Relaxed crystal structures

AlCrO3 (R-3), relaxed in HSE06:
{"group": "R-3", "cell": {"a": 4.843, "c": 13.356}, "sites": [["Cr", "6c", 0, 0, 0.3476], ["Al", "6c", 0, 0, 0.1489], ["O", "18f", 0.3099, 0.0094, 0.247]]}

AlCrO3 (R3c), relaxed in HSE06:
{"group": "R3c", "cell": {"a": 4.876, "c": 13.218}, "sites": [["Cr", "6a", 0, 0, 0.348], ["Al", "6a", 0, 0, 0.147], ["O", "18b", 0.294, -0.0184, 0.2481]]}

AlRhO3 (R3c), relaxed in HSE06:
{"group": "R3c", "cell": {"a": 4.945, "c": 13.398}, "sites": [["Rh", "6a", 0, 0, 0.348], ["Al", "6a", 0, 0, 0.1502], ["O", "18b", 0.2884, -0.0297, 0.2496]]}

CrRhO3 (R3c), relaxed in HSE06:
{"group": "R3c", "cell": {"a": 5.023, "c": 13.772}, "sites": [["Rh", "6a", 0, 0, 0.348], ["Cr", "6a", 0, 0, 0.1538], ["O", "18b", 0.2972, -0.013, 0.2514]]}

ScRhO3 (R3c), relaxed in HSE06:
{"group": "R3c", "cell": {"a": 5.19, "c": 14.097}, "sites": [["Rh", "6a", 0, 0, 0.349], ["Sc", "6a", 0, 0, 0.1497], ["O", "18b", 0.3089, 0.0121, 0.2559]]}

CrRhO3 (R-3), relaxed in HSE06:
{"group": "R-3", "cell": {"a": 5.042, "c": 13.685}, "sites": [["Rh", "6c", 0, 0, 0.3451], ["Cr", "6c", 0, 0, 0.1502], ["O", "18f", 0.3045, 0.0026, 0.2477]]}

CrRhO3 (R-3), relaxed in r2SCANh:
{"group": "R-3", "cell": {"a": 5.048, "c": 13.684}, "sites": [["Rh", "6c", 0, 0, 0.3454], ["Cr", "6c", 0, 0, 0.15], ["O", "18f", 0.3052, 0.0032, 0.2474]]}

CrRhO3 (R32), relaxed in HSE06:
{"group": "R32", "cell": {"a": 5.007, "c": 13.861}, "sites": [["Rh", "6c", 0, 0, 0.097], ["Cr", "6c", 0, 0, 0.4028], ["O", "9d", 0.3108, 0, 0], ["O", "9e", 0.7027, 0, 0.5]]}

CrRhO3 (Pna21), relaxed in HSE06:
{"group": "Pna2_1", "cell": {"a": 5.278, "b": 5.085, "c": 7.206}, "sites": [["Rh", "4a", 0.0343, 0.4995, 0.106], ["Cr", "4a", 0.466, 0.4993, 0.8976], ["O", "4a", 0.1131, 0.3506, 0.8537], ["O", "4a", 0.3949, 0.3639, 0.1566], ["O", "4a", 0.2432, 0.8028, -0.0016]]}
